Relaxed structures from a DFT study of the reaction SnCl4(g) → SnCl3* + Cl* (dissociative adsorption) at the two atoms of the upper terrace's last dimer (bare Si and bare Si) on otherwise H-covered Si(001)-2×1 with rebonded SB steps

They can include metastable forms and reference structures, such as a clean host or a free molecule. Learned potentials proposed many of the starting structures, and made any amorphous part.

A slab (Cl4H90Si204Sn), relaxed in r2SCAN+rVV10 with the first 128 atoms held:
299
Lattice="15.3748 0 0 0 30.7495 0 0 0 27.5" pbc="T T F"
H 1.922 0.789 6
H 5.766 0.789 6
H 9.609 0.789 6
H 13.453 0.789 6
H 1.922 3.055 6
H 5.766 3.055 6
H 9.609 3.055 6
H 13.453 3.055 6
H 1.922 4.633 6
H 5.766 4.633 6
H 9.609 4.633 6
H 13.453 4.633 6
H 1.922 6.899 6
H 5.766 6.899 6
H 9.609 6.899 6
H 13.453 6.899 6
H 1.922 8.476 6
H 5.766 8.476 6
H 9.609 8.476 6
H 13.453 8.476 6
H 1.922 10.742 6
H 5.766 10.742 6
H 9.609 10.742 6
H 13.453 10.742 6
H 1.922 12.32 6
H 5.766 12.32 6
H 9.609 12.32 6
H 13.453 12.32 6
H 1.922 14.586 6
H 5.766 14.586 6
H 9.609 14.586 6
H 13.453 14.586 6
H 1.922 16.164 6
H 5.766 16.164 6
H 9.609 16.164 6
H 13.453 16.164 6
H 1.922 18.43 6
H 5.766 18.43 6
H 9.609 18.43 6
H 13.453 18.43 6
H 1.922 20.007 6
H 5.766 20.007 6
H 9.609 20.007 6
H 13.453 20.007 6
H 1.922 22.273 6
H 5.766 22.273 6
H 9.609 22.273 6
H 13.453 22.273 6
H 1.922 23.851 6
H 5.766 23.851 6
H 9.609 23.851 6
H 13.453 23.851 6
H 1.922 26.117 6
H 5.766 26.117 6
H 9.609 26.117 6
H 13.453 26.117 6
H 1.922 27.695 6
H 5.766 27.695 6
H 9.609 27.695 6
H 13.453 27.695 6
H 1.922 29.961 6
H 5.766 29.961 6
H 9.609 29.961 6
H 13.453 29.961 6
Si 1.922 1.922 6.968
Si 5.766 1.922 6.968
Si 9.609 1.922 6.968
Si 13.453 1.922 6.968
Si 1.922 5.766 6.968
Si 5.766 5.766 6.968
Si 9.609 5.766 6.968
Si 13.453 5.766 6.968
Si 1.922 9.609 6.968
Si 5.766 9.609 6.968
Si 9.609 9.609 6.968
Si 13.453 9.609 6.968
Si 1.922 13.453 6.968
Si 5.766 13.453 6.968
Si 9.609 13.453 6.968
Si 13.453 13.453 6.968
Si 1.922 17.297 6.968
Si 5.766 17.297 6.968
Si 9.609 17.297 6.968
Si 13.453 17.297 6.968
Si 1.922 21.14 6.968
Si 5.766 21.14 6.968
Si 9.609 21.14 6.968
Si 13.453 21.14 6.968
Si 1.922 24.984 6.968
Si 5.766 24.984 6.968
Si 9.609 24.984 6.968
Si 13.453 24.984 6.968
Si 1.922 28.828 6.968
Si 5.766 28.828 6.968
Si 9.609 28.828 6.968
Si 13.453 28.828 6.968
Si 0 1.922 8.327
Si 3.844 1.922 8.327
Si 7.687 1.922 8.327
Si 11.531 1.922 8.327
Si 0 5.766 8.327
Si 3.844 5.766 8.327
Si 7.687 5.766 8.327
Si 11.531 5.766 8.327
Si 0 9.609 8.327
Si 3.844 9.609 8.327
Si 7.687 9.609 8.327
Si 11.531 9.609 8.327
Si 0 13.453 8.327
Si 3.844 13.453 8.327
Si 7.687 13.453 8.327
Si 11.531 13.453 8.327
Si 0 17.297 8.327
Si 3.844 17.297 8.327
Si 7.687 17.297 8.327
Si 11.531 17.297 8.327
Si 0 21.14 8.327
Si 3.844 21.14 8.327
Si 7.687 21.14 8.327
Si 11.531 21.14 8.327
Si 0 24.984 8.327
Si 3.844 24.984 8.327
Si 7.687 24.984 8.327
Si 11.531 24.984 8.327
Si 0 28.828 8.327
Si 3.844 28.828 8.327
Si 7.687 28.828 8.327
Si 11.531 28.828 8.327
Si 0 3.844 9.63
Si 3.843 3.844 9.63
Si 7.688 3.844 9.63
Si 11.531 3.844 9.63
Si 3.861 11.526 9.614
Si 7.666 11.526 9.614
Si 11.552 11.528 9.619
Si 15.357 11.526 9.615
Si 3.863 26.911 9.616
Si 7.668 26.911 9.616
Si 11.551 26.911 9.616
Si 15.355 26.91 9.616
Si 3.865 15.38 9.669
Si 7.66 15.38 9.666
Si 11.562 15.38 9.668
Si 15.353 15.381 9.669
Si 3.872 19.219 9.71
Si 7.651 19.22 9.708
Si 11.567 19.218 9.711
Si 15.344 19.219 9.711
Si 3.867 23.057 9.669
Si 7.662 23.057 9.669
Si 11.556 23.056 9.67
Si 15.35 23.056 9.669
Si -0.001 7.718 9.795
Si 3.844 7.718 9.794
Si 7.685 7.718 9.794
Si 11.535 7.718 9.795
Si 3.846 30.719 9.795
Si 7.685 30.719 9.795
Si 11.533 30.719 9.795
Si 15.373 30.719 9.795
Si 1.922 3.844 10.944
Si 5.765 3.843 10.944
Si 9.609 3.844 10.944
Si 13.453 3.843 10.945
Si 1.922 11.496 10.871
Si 9.607 11.496 10.87
Si 9.61 15.385 10.943
Si 1.922 26.939 10.869
Si 9.609 26.94 10.869
Si 5.764 11.575 10.954
Si 13.457 11.578 10.96
Si 1.921 15.381 10.96
Si 1.921 19.216 11.011
Si 9.607 19.228 10.999
Si 1.921 23.055 10.954
Si 9.609 23.058 10.953
Si 5.765 26.857 10.958
Si 13.453 26.857 10.958
Si 5.763 15.428 11.07
Si 13.458 15.43 11.076
Si 5.765 23.01 11.072
Si 13.453 23.008 11.075
Si 1.922 7.758 11.236
Si 5.765 7.774 11.243
Si 9.61 7.754 11.231
Si 13.454 7.777 11.247
Si 5.762 19.224 11.169
Si 13.457 19.219 11.177
Si 1.922 30.679 11.235
Si 5.765 30.659 11.245
Si 9.609 30.679 11.234
Si 13.453 30.659 11.245
Si 1.921 13.391 12.164
Si 9.603 13.402 12.158
Si 1.921 25.043 12.161
Si 9.609 25.044 12.161
Si 5.758 13.467 12.329
Si 13.477 13.471 12.339
Si 1.916 17.268 12.314
Si 9.605 17.275 12.29
Si 1.921 21.167 12.306
Si 9.607 21.171 12.305
Si 5.765 24.967 12.338
Si 13.453 24.966 12.339
Si 1.922 2.01 12.428
Si 5.766 2.003 12.427
Si 9.609 2.01 12.429
Si 13.453 2.003 12.427
Si 1.922 5.677 12.429
Si 5.765 5.682 12.427
Si 9.61 5.677 12.429
Si 13.454 5.683 12.427
Si 1.921 9.849 12.528
Si 9.611 9.845 12.525
Si 5.753 17.277 12.545
Si 1.922 28.587 12.526
Si 9.609 28.588 12.526
Si 5.761 9.875 12.555
Si 13.461 9.878 12.564
Si 13.474 17.273 12.562
Si 5.763 21.167 12.555
Si 13.456 21.164 12.56
Si 5.765 28.557 12.56
Si 13.453 28.557 12.56
Si 11.483 13.108 13.536
Si -0.001 2.638 13.642
Si 3.845 2.638 13.642
Si 7.686 2.638 13.642
Si 11.533 2.638 13.642
Si -0.001 5.049 13.643
Si 3.845 5.049 13.643
Si 7.686 5.049 13.642
Si 11.533 5.049 13.643
Si 0.074 13.132 13.588
Si 3.784 13.13 13.567
Si 7.739 13.113 13.558
Si 0.063 25.302 13.568
Si 3.781 25.303 13.568
Si 7.749 25.303 13.567
Si 11.469 25.303 13.567
Si 0.027 10.637 13.748
Si 3.82 10.634 13.737
Si 7.709 10.618 13.733
Si 11.51 10.619 13.741
Si 0.024 27.801 13.737
Si 3.82 27.801 13.737
Si 7.711 27.802 13.737
Si 11.507 27.802 13.737
Si 0.123 17.173 13.834
Si 3.729 17.181 13.806
Si 7.792 17.201 13.784
Si 11.421 17.216 13.78
Si 0.118 21.252 13.81
Si 3.727 21.256 13.805
Si 7.799 21.258 13.802
Si 11.415 21.259 13.804
Si 10.782 15.071 14.771
Si 0.737 15.058 14.922
Si 3.153 15.065 14.9
Si 8.357 15.069 14.866
Si 0.712 23.368 14.903
Si 3.133 23.369 14.902
Si 8.397 23.371 14.901
Si 10.818 23.371 14.902
H -0.001 2.111 15.039
H 3.845 2.112 15.039
H 7.687 2.112 15.039
H 11.532 2.112 15.039
H 0 5.576 15.04
H 3.845 5.576 15.04
H 7.687 5.576 15.039
H 11.532 5.576 15.04
Si 0.718 19.218 14.997
Si 3.133 19.219 14.986
Si 8.395 19.223 14.983
Si 10.808 19.227 14.99
H 3.809 10.141 15.146
H 7.725 10.142 15.147
H 0.039 28.293 15.146
H 3.804 28.293 15.146
H 7.727 28.293 15.146
H 11.491 28.293 15.146
H 0.041 10.139 15.154
H 11.488 10.154 15.157
H 0.294 15.041 16.341
H 3.649 15.062 16.308
H 0.228 23.371 16.316
H 3.619 23.369 16.314
H 7.912 23.368 16.313
H 11.302 23.368 16.315
H 0.231 19.231 16.407
H 3.636 19.22 16.391
H 7.896 19.201 16.389
H 11.302 19.215 16.397
Cl 7.715 15.09 16.842
Sn 11.909 15.051 17.092
Cl 13.282 13.138 17.176
Cl 13.412 16.865 17.209
Cl 10.83 15.093 19.154

A slab (Cl4H90Si204Sn), relaxed in r2SCAN+rVV10 with the first 128 atoms held:
299
Lattice="15.3748 0 0 0 30.7495 0 0 0 27.5" pbc="T T F"
H 1.922 0.789 6
H 5.766 0.789 6
H 9.609 0.789 6
H 13.453 0.789 6
H 1.922 3.055 6
H 5.766 3.055 6
H 9.609 3.055 6
H 13.453 3.055 6
H 1.922 4.633 6
H 5.766 4.633 6
H 9.609 4.633 6
H 13.453 4.633 6
H 1.922 6.899 6
H 5.766 6.899 6
H 9.609 6.899 6
H 13.453 6.899 6
H 1.922 8.476 6
H 5.766 8.476 6
H 9.609 8.476 6
H 13.453 8.476 6
H 1.922 10.742 6
H 5.766 10.742 6
H 9.609 10.742 6
H 13.453 10.742 6
H 1.922 12.32 6
H 5.766 12.32 6
H 9.609 12.32 6
H 13.453 12.32 6
H 1.922 14.586 6
H 5.766 14.586 6
H 9.609 14.586 6
H 13.453 14.586 6
H 1.922 16.164 6
H 5.766 16.164 6
H 9.609 16.164 6
H 13.453 16.164 6
H 1.922 18.43 6
H 5.766 18.43 6
H 9.609 18.43 6
H 13.453 18.43 6
H 1.922 20.007 6
H 5.766 20.007 6
H 9.609 20.007 6
H 13.453 20.007 6
H 1.922 22.273 6
H 5.766 22.273 6
H 9.609 22.273 6
H 13.453 22.273 6
H 1.922 23.851 6
H 5.766 23.851 6
H 9.609 23.851 6
H 13.453 23.851 6
H 1.922 26.117 6
H 5.766 26.117 6
H 9.609 26.117 6
H 13.453 26.117 6
H 1.922 27.695 6
H 5.766 27.695 6
H 9.609 27.695 6
H 13.453 27.695 6
H 1.922 29.961 6
H 5.766 29.961 6
H 9.609 29.961 6
H 13.453 29.961 6
Si 1.922 1.922 6.968
Si 5.766 1.922 6.968
Si 9.609 1.922 6.968
Si 13.453 1.922 6.968
Si 1.922 5.766 6.968
Si 5.766 5.766 6.968
Si 9.609 5.766 6.968
Si 13.453 5.766 6.968
Si 1.922 9.609 6.968
Si 5.766 9.609 6.968
Si 9.609 9.609 6.968
Si 13.453 9.609 6.968
Si 1.922 13.453 6.968
Si 5.766 13.453 6.968
Si 9.609 13.453 6.968
Si 13.453 13.453 6.968
Si 1.922 17.297 6.968
Si 5.766 17.297 6.968
Si 9.609 17.297 6.968
Si 13.453 17.297 6.968
Si 1.922 21.14 6.968
Si 5.766 21.14 6.968
Si 9.609 21.14 6.968
Si 13.453 21.14 6.968
Si 1.922 24.984 6.968
Si 5.766 24.984 6.968
Si 9.609 24.984 6.968
Si 13.453 24.984 6.968
Si 1.922 28.828 6.968
Si 5.766 28.828 6.968
Si 9.609 28.828 6.968
Si 13.453 28.828 6.968
Si 0 1.922 8.327
Si 3.844 1.922 8.327
Si 7.687 1.922 8.327
Si 11.531 1.922 8.327
Si 0 5.766 8.327
Si 3.844 5.766 8.327
Si 7.687 5.766 8.327
Si 11.531 5.766 8.327
Si 0 9.609 8.327
Si 3.844 9.609 8.327
Si 7.687 9.609 8.327
Si 11.531 9.609 8.327
Si 0 13.453 8.327
Si 3.844 13.453 8.327
Si 7.687 13.453 8.327
Si 11.531 13.453 8.327
Si 0 17.297 8.327
Si 3.844 17.297 8.327
Si 7.687 17.297 8.327
Si 11.531 17.297 8.327
Si 0 21.14 8.327
Si 3.844 21.14 8.327
Si 7.687 21.14 8.327
Si 11.531 21.14 8.327
Si 0 24.984 8.327
Si 3.844 24.984 8.327
Si 7.687 24.984 8.327
Si 11.531 24.984 8.327
Si 0 28.828 8.327
Si 3.844 28.828 8.327
Si 7.687 28.828 8.327
Si 11.531 28.828 8.327
Si 0 3.844 9.63
Si 3.843 3.844 9.63
Si 7.687 3.844 9.63
Si 11.531 3.844 9.63
Si 3.857 11.526 9.616
Si 7.659 11.524 9.612
Si 11.547 11.528 9.62
Si 15.356 11.525 9.614
Si 3.863 26.911 9.616
Si 7.668 26.911 9.616
Si 11.551 26.911 9.616
Si 15.355 26.911 9.616
Si 3.867 15.38 9.668
Si 7.661 15.382 9.668
Si 11.561 15.38 9.668
Si 15.354 15.382 9.669
Si 3.876 19.22 9.707
Si 7.658 19.218 9.711
Si 11.569 19.219 9.71
Si 15.345 19.218 9.711
Si 3.869 23.057 9.669
Si 7.663 23.057 9.669
Si 11.557 23.056 9.669
Si 15.35 23.056 9.669
Si 3.843 7.718 9.795
Si 7.684 7.718 9.795
Si 11.534 7.718 9.796
Si 15.373 7.718 9.796
Si 3.846 30.719 9.795
Si 7.685 30.719 9.795
Si 11.533 30.719 9.795
Si 15.373 30.719 9.795
Si 1.922 3.845 10.944
Si 5.765 3.843 10.944
Si 9.609 3.843 10.944
Si 13.453 3.844 10.945
Si 1.918 11.499 10.874
Si 9.596 11.487 10.865
Si 9.612 15.381 10.947
Si 1.922 26.941 10.869
Si 9.609 26.94 10.869
Si 5.759 11.575 10.955
Si 13.456 11.577 10.958
Si 1.924 15.379 10.957
Si 1.925 19.22 11.006
Si 9.617 19.221 11.006
Si 1.922 23.057 10.953
Si 9.61 23.056 10.953
Si 5.766 26.858 10.958
Si 13.453 26.857 10.958
Si 5.764 15.426 11.071
Si 13.457 15.429 11.073
Si 5.766 23.011 11.072
Si 13.454 23.009 11.074
Si 1.92 7.76 11.237
Si 5.763 7.775 11.244
Si 9.608 7.755 11.233
Si 13.454 7.778 11.247
Si 5.765 19.225 11.167
Si 13.456 19.221 11.176
Si 1.922 30.68 11.234
Si 5.766 30.66 11.245
Si 9.609 30.68 11.234
Si 13.453 30.66 11.245
Si 9.585 13.392 12.15
Si 1.914 13.394 12.168
Si 1.922 25.044 12.161
Si 9.61 25.043 12.161
Si 5.754 13.466 12.333
Si 13.473 13.47 12.333
Si 1.93 17.271 12.303
Si 9.621 17.266 12.302
Si 1.924 21.169 12.304
Si 9.611 21.169 12.307
Si 5.765 24.968 12.338
Si 13.454 24.967 12.339
Si 1.922 2.011 12.429
Si 5.765 2.004 12.427
Si 9.609 2.01 12.429
Si 13.453 2.004 12.427
Si 1.921 5.678 12.429
Si 5.765 5.683 12.427
Si 9.609 5.676 12.43
Si 13.453 5.684 12.427
Si 9.607 9.844 12.53
Si 1.916 9.851 12.531
Si 5.757 17.279 12.541
Si 1.922 28.589 12.525
Si 9.609 28.588 12.525
Si 5.76 9.875 12.559
Si 13.456 9.881 12.565
Si 13.475 17.273 12.558
Si 5.765 21.167 12.555
Si 13.457 21.166 12.56
Si 5.766 28.558 12.559
Si 13.453 28.558 12.559
Si 11.47 13.104 13.509
Si 3.845 2.639 13.642
Si 7.686 2.638 13.642
Si 11.533 2.639 13.642
Si 15.373 2.639 13.642
Si 3.844 5.05 13.643
Si 7.685 5.05 13.643
Si 11.533 5.05 13.643
Si 15.373 5.05 13.643
Si 0.065 13.138 13.592
Si 3.777 13.132 13.569
Si 7.729 13.106 13.567
Si 0.064 25.304 13.568
Si 3.782 25.305 13.567
Si 7.75 25.304 13.567
Si 11.469 25.305 13.567
Si 3.817 10.634 13.739
Si 7.705 10.616 13.743
Si 11.507 10.623 13.744
Si 0.024 27.803 13.737
Si 3.82 27.803 13.736
Si 7.711 27.803 13.737
Si 11.508 27.803 13.736
Si 0.022 10.639 13.751
Si 0.132 17.182 13.81
Si 3.734 17.183 13.805
Si 7.796 17.202 13.777
Si 11.438 17.217 13.811
Si 0.12 21.257 13.807
Si 3.729 21.258 13.805
Si 7.802 21.258 13.804
Si 11.417 21.262 13.807
Si 10.781 15.058 14.77
Si 0.729 15.075 14.915
Si 3.147 15.07 14.902
Si 8.355 15.074 14.851
Si 0.714 23.372 14.902
Si 3.134 23.372 14.902
Si 8.398 23.372 14.902
Si 10.819 23.375 14.904
H -0.001 2.111 15.039
H 3.844 2.111 15.039
H 7.686 2.111 15.039
H 11.532 2.111 15.039
H -0.001 5.575 15.04
H 3.844 5.576 15.04
H 7.686 5.576 15.04
H 11.531 5.576 15.04
Si 0.721 19.221 14.985
Si 3.136 19.221 14.983
Si 8.396 19.22 14.984
Si 10.809 19.235 15
H 3.805 10.144 15.148
H 0.04 28.294 15.146
H 3.804 28.294 15.146
H 7.727 28.293 15.146
H 11.491 28.293 15.146
H 0.036 10.144 15.158
H 7.717 10.139 15.155
H 11.492 10.165 15.16
H 0.271 15.106 16.331
H 3.638 15.072 16.311
H 0.229 23.371 16.315
H 3.62 23.371 16.314
H 7.913 23.369 16.315
H 11.304 23.371 16.316
H 0.227 19.22 16.394
H 3.632 19.221 16.391
H 7.893 19.203 16.389
H 11.307 19.221 16.407
Cl 7.716 15.193 16.829
Cl 13.465 13.045 16.952
Sn 11.378 14.137 17.098
Cl 9.941 12.287 17.332
Cl 11.409 15.237 19.151
